Relaxed structures: Pm-3m Ti3AlC(100) on Cmcm NbB(010)

5 cells of Ti3AlC(100) on 8 of NbB(010), with [02-1] along [101]; the film is strained by +0.0% and −3.9% in the plane and +1.5% along its normal. The learned potential PET-MAD placed the film on the substrate, for up to three pairs of terminations. DFT then relaxed up to 6 Å on each side of the interface, with the rest of the substrate held and the rest of the film rigid, and the same atoms of each slab alone.

The interface (15 Al, 48 B, 15 C, 48 Nb and 45 Ti atoms), relaxed in r2SCAN+rVV10:
171
Lattice="6.3284 6.5845 0 -6.3284 6.5845 0 0 0 38.4" pbc="T T F"
Nb -2.376 3.291 7.31
Nb 0.788 3.291 7.31
Nb -5.54 6.583 7.31
Nb -2.376 6.583 7.31
Nb 0.788 6.583 7.31
Nb 3.952 6.583 7.31
Nb -2.376 9.876 7.31
Nb 0.788 9.876 7.31
B -0.794 1.641 8.047
B -3.958 4.934 8.047
B -0.794 4.934 8.047
B 2.37 4.934 8.047
B -3.958 8.226 8.047
B -0.794 8.226 8.047
B 2.37 8.226 8.047
B -0.794 11.518 8.047
B 0.789 1.645 9.032
B -2.375 4.937 9.032
B 0.789 4.937 9.032
B 3.953 4.937 9.032
B -2.375 8.229 9.032
B 0.789 8.229 9.032
B 3.954 8.229 9.032
B 0.789 11.521 9.032
Nb -0.79 3.29 9.791
Nb 2.374 3.29 9.791
Nb -3.954 6.582 9.791
Nb -0.79 6.582 9.791
Nb 2.374 6.582 9.791
Nb 5.538 6.582 9.791
Nb -0.79 9.874 9.791
Nb 2.374 9.874 9.791
Nb 0.791 1.647 11.608
Nb -2.373 4.939 11.608
Nb 0.791 4.939 11.608
Nb 3.955 4.939 11.608
Nb -2.373 8.231 11.608
Nb 0.791 8.231 11.608
Nb 3.955 8.231 11.608
Nb 0.791 11.524 11.608
B -0.791 3.292 12.363
B 2.373 3.292 12.363
B -3.955 6.584 12.363
B -0.791 6.584 12.363
B 2.373 6.584 12.363
B 5.537 6.584 12.363
B -0.791 9.877 12.363
B 2.373 9.877 12.363
B -2.373 3.292 13.388
B 0.791 3.292 13.388
B -5.537 6.585 13.388
B -2.373 6.585 13.388
B 0.791 6.584 13.388
B 3.955 6.584 13.388
B -2.373 9.877 13.388
B 0.791 9.877 13.388
Nb -0.791 1.647 14.144
Nb -3.952 4.933 14.143
Nb -0.791 4.938 14.144
Nb 2.37 4.934 14.149
Nb -3.959 8.236 14.143
Nb -0.79 8.235 14.142
Nb 2.377 8.235 14.149
Nb -0.792 11.519 14.142
Nb -2.348 3.29 15.983
Nb 0.767 3.295 15.983
Nb -5.54 6.571 15.96
Nb -2.37 6.599 15.96
Nb 0.778 6.598 15.978
Nb 3.969 6.572 15.978
Nb -2.379 9.881 15.979
Nb 0.798 9.873 15.979
B -3.937 4.945 16.718
B 2.365 4.929 16.728
B -3.973 8.224 16.718
B 2.381 8.24 16.729
B -0.79 1.624 16.767
B -0.792 4.961 16.767
B -0.797 8.26 16.754
B -0.785 11.494 16.754
B 0.748 1.608 17.72
B -2.33 4.978 17.72
B -2.409 8.271 17.719
B 0.827 11.482 17.719
B 3.928 4.903 17.76
B 0.756 4.97 17.763
B 3.991 8.2 17.762
B 0.819 8.267 17.761
Nb 2.275 3.271 18.512
Nb 5.553 6.483 18.54
Nb -3.955 6.585 18.452
Nb 2.374 6.585 18.462
Nb -0.806 6.686 18.541
Nb 2.472 9.899 18.513
Nb -0.792 3.293 18.649
Nb -0.79 9.877 18.632
C 1.11 3.045 20.424
C -2.684 3.541 20.422
Ti 3.74 5.016 20.381
Ti 0.873 5.131 20.365
C -1.022 7.942 20.432
Ti 3.875 8.039 20.367
Ti 1.008 8.153 20.381
C -0.559 11.814 20.433
Ti 0.635 1.003 20.526
Ti -2.214 5.582 20.527
Ti -3.013 8.378 20.506
Ti 1.433 11.377 20.509
C 2.374 6.585 20.691
Ti -0.788 3.293 21.343
Ti -0.791 9.877 21.34
Ti 1.33 2.722 22.728
Ti -2.907 3.862 22.727
Al -3.953 6.585 22.677
Ti 2.375 6.586 22.735
Ti -1.314 7.703 22.73
Ti -0.265 12.053 22.73
Al 3.669 3.998 23.004
Al -0.152 5.243 22.975
Al 4.901 7.929 22.976
Al 1.081 9.174 23.003
Ti -0.789 3.293 24.815
Ti 0.514 0.663 24.879
C 1.115 2.636 24.865
C -2.694 3.951 24.865
Ti 1.793 4.595 24.935
Ti -2.092 5.923 24.879
Ti 4.294 6.005 24.941
C 2.375 6.586 24.862
Ti 0.456 7.167 24.94
C -1.418 7.894 24.857
Ti -3.311 8.536 24.873
Ti 2.956 8.576 24.935
Ti -0.789 9.878 24.855
Ti 1.733 11.22 24.873
C -0.161 11.862 24.857
Ti 1.111 2.633 26.988
Ti -2.686 3.95 26.988
Al 3.639 3.954 26.974
Al -0.158 5.271 26.974
Al -3.955 6.588 26.974
Ti 2.376 6.584 26.988
Ti -1.421 7.901 26.988
Al 4.905 7.905 26.974
Al 1.108 9.222 26.974
Ti -0.155 11.851 26.988
Ti 0.477 0.657 29.07
C 1.106 2.634 29.082
Ti -0.792 3.292 29.087
C -2.691 3.951 29.082
Ti 1.743 4.608 29.07
Ti -2.054 5.925 29.07
Ti 4.271 5.926 29.087
C 2.372 6.584 29.082
Ti 0.474 7.243 29.087
C -1.425 7.901 29.082
Ti -3.323 8.56 29.087
Ti 3.009 8.559 29.07
Ti -0.789 9.876 29.07
Ti 1.739 11.194 29.087
C -0.159 11.852 29.082
Ti 1.107 2.634 31.126
Ti -2.69 3.951 31.126
Al 3.641 3.953 31.067
Al -0.156 5.27 31.067
Al -3.953 6.587 31.067
Ti 2.373 6.585 31.126
Ti -1.424 7.902 31.126
Al 4.907 7.904 31.067
Al 1.11 9.221 31.067
Ti -0.158 11.853 31.126

The strained slab of Pm-3m Ti3AlC(100) alone (15 Al, 15 C and 45 Ti atoms), relaxed in r2SCAN+rVV10:
75
Lattice="6.3284 6.5845 0 -6.3284 6.5845 0 0 0 24" pbc="T T F"
C 1.113 2.638 6.664
C -2.684 3.955 6.663
C 2.379 6.588 6.663
C -1.418 7.905 6.664
C -0.153 11.856 6.663
Ti 0.48 0.662 6.984
Ti -0.785 3.297 7.006
Ti 1.746 4.613 6.983
Ti -2.051 5.93 6.983
Ti 4.277 5.93 7.005
Ti 0.481 7.247 7.005
Ti -3.317 8.564 7.004
Ti 3.012 8.563 6.984
Ti -0.786 9.881 6.983
Ti 1.746 11.198 7.004
Al 3.644 3.954 8.95
Al -0.153 5.271 8.95
Al -3.95 6.588 8.95
Al 4.91 7.905 8.95
Al 1.113 9.222 8.949
Ti 1.114 2.638 8.952
Ti -2.684 3.955 8.952
Ti 2.379 6.588 8.952
Ti -1.418 7.906 8.951
Ti -0.152 11.856 8.952
Ti -0.785 3.297 11.043
Ti 4.277 5.93 11.043
Ti 0.48 7.247 11.043
Ti -3.317 8.565 11.044
Ti 1.746 11.197 11.043
Ti 0.481 0.662 11.054
C 1.113 2.638 11.056
C -2.684 3.955 11.056
Ti 1.746 4.613 11.054
Ti -2.051 5.93 11.054
C 2.378 6.589 11.056
C -1.419 7.905 11.056
Ti 3.012 8.564 11.054
Ti -0.785 9.88 11.055
C -0.153 11.856 11.056
Al 3.644 3.957 13.145
Al -0.153 5.274 13.145
Al -3.95 6.591 13.145
Al 4.909 7.908 13.145
Al 1.112 9.225 13.145
Ti 1.115 2.636 13.16
Ti -2.682 3.953 13.16
Ti 2.381 6.587 13.16
Ti -1.416 7.903 13.16
Ti -0.151 11.854 13.16
Ti 0.481 0.66 15.241
Ti 1.747 4.611 15.241
Ti -2.05 5.928 15.241
Ti 3.013 8.562 15.241
Ti -0.784 9.878 15.241
C 1.111 2.637 15.254
Ti -0.788 3.295 15.258
C -2.686 3.953 15.254
Ti 4.275 5.929 15.258
C 2.376 6.587 15.254
Ti 0.478 7.246 15.258
C -1.421 7.904 15.254
Ti -3.319 8.563 15.258
Ti 1.744 11.197 15.258
C -0.155 11.855 15.254
Al 3.646 3.956 17.238
Al -0.152 5.273 17.238
Al -3.949 6.59 17.238
Al 4.911 7.907 17.238
Al 1.114 9.224 17.238
Ti 1.112 2.637 17.297
Ti -2.685 3.954 17.297
Ti 2.377 6.588 17.297
Ti -1.42 7.905 17.297
Ti -0.154 11.855 17.297

The interface (15 Al, 48 B, 15 C, 48 Nb and 45 Ti atoms), relaxed in r2SCAN+rVV10:
171
Lattice="6.3284 6.5845 0 -6.3284 6.5845 0 0 0 38.4" pbc="T T F"
Nb -2.376 3.291 7.25
Nb 0.788 3.291 7.25
Nb -5.54 6.583 7.25
Nb -2.376 6.583 7.25
Nb 0.788 6.583 7.25
Nb 3.952 6.583 7.25
Nb -2.376 9.876 7.25
Nb 0.788 9.876 7.25
B -0.794 1.641 7.987
B -3.958 4.934 7.987
B -0.794 4.934 7.987
B 2.37 4.934 7.987
B -3.958 8.226 7.987
B -0.794 8.226 7.987
B 2.37 8.226 7.987
B -0.794 11.518 7.987
B 0.789 1.645 8.971
B -2.375 4.937 8.971
B 0.789 4.937 8.971
B 3.953 4.937 8.971
B -2.375 8.229 8.971
B 0.789 8.229 8.971
B 3.954 8.229 8.971
B 0.789 11.521 8.971
Nb -0.79 3.29 9.731
Nb 2.374 3.29 9.731
Nb -3.954 6.582 9.731
Nb -0.79 6.582 9.731
Nb 2.374 6.582 9.731
Nb 5.538 6.582 9.731
Nb -0.79 9.874 9.731
Nb 2.374 9.874 9.731
Nb 0.791 1.647 11.548
Nb -2.373 4.939 11.548
Nb 0.791 4.939 11.548
Nb 3.955 4.939 11.548
Nb -2.373 8.231 11.548
Nb 0.791 8.231 11.548
Nb 3.955 8.231 11.548
Nb 0.791 11.524 11.548
B -0.791 3.292 12.302
B 2.373 3.292 12.302
B -3.955 6.584 12.302
B -0.791 6.584 12.302
B 2.373 6.584 12.302
B 5.537 6.584 12.302
B -0.791 9.877 12.302
B 2.373 9.877 12.302
B -2.373 3.292 13.328
B 0.791 3.292 13.328
B -5.537 6.585 13.328
B -2.373 6.585 13.328
B 0.791 6.584 13.328
B 3.955 6.584 13.328
B -2.373 9.877 13.328
B 0.791 9.877 13.328
Nb -0.791 1.648 14.087
Nb -3.956 4.938 14.08
Nb -0.79 4.937 14.085
Nb 2.374 4.934 14.09
Nb -3.956 8.235 14.09
Nb -0.793 8.231 14.085
Nb 2.372 8.23 14.08
Nb -0.792 11.52 14.087
Nb -2.369 3.29 15.899
Nb 0.789 3.291 15.935
Nb -5.536 6.598 15.912
Nb -2.374 6.596 15.91
Nb 0.787 6.572 15.91
Nb 3.951 6.57 15.912
Nb -2.374 9.877 15.937
Nb 0.783 9.877 15.898
B -0.789 1.653 16.691
B -0.789 4.927 16.689
B 2.369 4.938 16.722
B -3.958 4.967 16.66
B -3.955 8.229 16.725
B -0.798 8.24 16.695
B 2.37 8.2 16.662
B -0.797 11.513 16.692
B -2.363 4.956 17.63
B 0.774 8.21 17.634
B 3.963 8.214 17.632
B 0.778 11.537 17.629
B 0.796 1.656 17.729
B 0.793 4.922 17.727
B 3.948 4.927 17.728
B -2.38 8.243 17.73
Nb 2.369 9.877 18.32
Nb -0.796 6.579 18.433
Nb 5.535 6.583 18.433
Nb -0.831 3.273 18.509
Nb 2.372 3.292 18.503
Nb -3.95 6.56 18.479
Nb 2.362 6.6 18.476
Nb -0.752 9.897 18.518
Al -1.997 5.058 20.24
Al 4.039 7.811 20.242
Al 0.42 8.09 20.219
Ti 0.522 1.706 20.348
Al 0.695 11.973 20.277
Ti 4.205 4.894 20.35
Ti 0.88 5.233 20.36
Ti -2.467 7.928 20.366
Ti 2.358 9.879 20.504
Al 2.368 3.289 21.126
Ti -1.944 2.973 22.291
Ti 2.071 7.768 22.331
Ti 0.32 10.149 22.262
Ti -3.65 5.372 22.358
Ti -0.793 6.595 22.407
Ti 5.522 6.583 22.442
C -0.173 1.953 22.454
C 1.093 5.919 22.457
C -2.692 7.234 22.458
C -1.428 11.209 22.455
C 2.349 9.863 22.617
Ti 0.462 3.948 22.809
Ti -4.59 7.913 22.838
Ti -2.074 9.212 22.824
Ti 2.988 5.236 22.852
Ti -0.288 2.002 24.622
Ti 1.075 6.033 24.625
Ti -2.677 7.131 24.626
Ti 2.355 9.868 24.626
Ti -1.313 11.153 24.621
Al -1.471 4.613 24.66
Al -5.235 5.921 24.678
Al 3.63 7.245 24.673
Al -0.139 8.545 24.666
Al 2.358 3.285 24.753
C -0.172 1.972 26.739
Ti -2.071 2.631 26.736
Ti 0.464 3.946 26.733
Ti -3.333 5.263 26.733
Ti 2.992 5.265 26.736
C 1.093 5.923 26.739
Ti -0.805 6.582 26.736
Ti 5.526 6.58 26.733
C -2.704 7.24 26.739
Ti -4.602 7.898 26.736
Ti 1.729 7.897 26.733
Ti -2.068 9.214 26.733
C 2.359 9.873 26.739
Ti 0.461 10.532 26.736
C -1.438 11.19 26.739
Ti -0.169 1.973 28.824
Ti 1.096 5.923 28.824
Ti -2.701 7.24 28.824
Ti 2.362 9.874 28.824
Ti -1.435 11.191 28.824
Al 2.361 3.292 28.855
Al -1.436 4.609 28.855
Al -5.232 5.926 28.855
Al 3.627 7.243 28.855
Al -0.17 8.56 28.855
Ti -2.067 2.633 30.777
Ti 0.463 3.947 30.804
Ti -3.334 5.264 30.804
Ti 2.996 5.267 30.777
Ti -0.801 6.584 30.777
Ti 5.526 6.581 30.804
Ti -4.598 7.901 30.777
Ti 1.729 7.898 30.804
Ti -2.068 9.215 30.804
Ti 0.464 10.534 30.777
C -0.17 1.972 31.104
C 1.096 5.923 31.104
C -2.701 7.24 31.104
C 2.362 9.874 31.104
C -1.435 11.19 31.104

The strained slab of Pm-3m Ti3AlC(100) alone (15 Al, 15 C and 45 Ti atoms), relaxed in r2SCAN+rVV10:
75
Lattice="6.3284 6.5845 0 -6.3284 6.5845 0 0 0 24" pbc="T T F"
Ti -0.034 2.12 6.667
Ti 1.231 6.072 6.667
Ti -2.566 7.388 6.667
Ti 2.496 10.022 6.667
Ti -1.3 11.338 6.667
Al 2.497 3.437 6.757
Al -1.3 4.754 6.757
Al -5.097 6.071 6.757
Al 3.763 7.388 6.757
Al -0.034 8.705 6.757
C -0.035 2.12 8.735
Ti -1.933 2.779 8.726
Ti 0.599 4.095 8.742
Ti -3.198 5.412 8.742
Ti 3.13 5.413 8.726
C 1.23 6.07 8.735
Ti -0.668 6.73 8.727
Ti 5.662 6.729 8.742
C -2.567 7.387 8.735
Ti -4.465 8.046 8.727
Ti 1.864 8.046 8.742
Ti -1.933 9.362 8.742
C 2.496 10.021 8.735
Ti 0.598 10.68 8.727
C -1.301 11.338 8.735
Ti -0.034 2.12 10.824
Al 2.497 3.437 10.84
Al -1.3 4.753 10.84
Al -5.097 6.07 10.84
Ti 1.232 6.071 10.824
Ti -2.565 7.387 10.824
Al 3.763 7.387 10.84
Al -0.034 8.704 10.84
Ti 2.498 10.021 10.824
Ti -1.3 11.338 10.824
C -0.036 2.12 12.934
Ti -1.934 2.779 12.931
Ti 0.6 4.094 12.928
Ti -3.197 5.411 12.928
Ti 3.128 5.413 12.931
C 1.23 6.071 12.934
Ti -0.669 6.73 12.931
Ti 5.662 6.728 12.928
C -2.567 7.388 12.934
Ti -4.466 8.047 12.931
Ti 1.866 8.045 12.928
Ti -1.932 9.362 12.928
C 2.495 10.021 12.934
Ti 0.597 10.68 12.931
C -1.302 11.338 12.934
Ti -0.033 2.121 15.02
Ti 1.232 6.072 15.02
Ti -2.565 7.388 15.02
Ti 2.498 10.022 15.02
Ti -1.299 11.339 15.02
Al 2.498 3.44 15.05
Al -1.299 4.757 15.05
Al -5.096 6.074 15.05
Al 3.763 7.391 15.05
Al -0.034 8.708 15.05
Ti -1.931 2.781 16.972
Ti 0.599 4.095 16.999
Ti -3.198 5.412 16.999
Ti 3.132 5.415 16.972
Ti -0.665 6.732 16.972
Ti 5.662 6.729 16.999
Ti -4.462 8.049 16.972
Ti 1.865 8.046 16.999
Ti -1.932 9.363 16.999
Ti 0.601 10.682 16.972
C -0.034 2.12 17.299
C 1.232 6.071 17.299
C -2.565 7.388 17.299
C 2.498 10.022 17.299
C -1.299 11.339 17.299
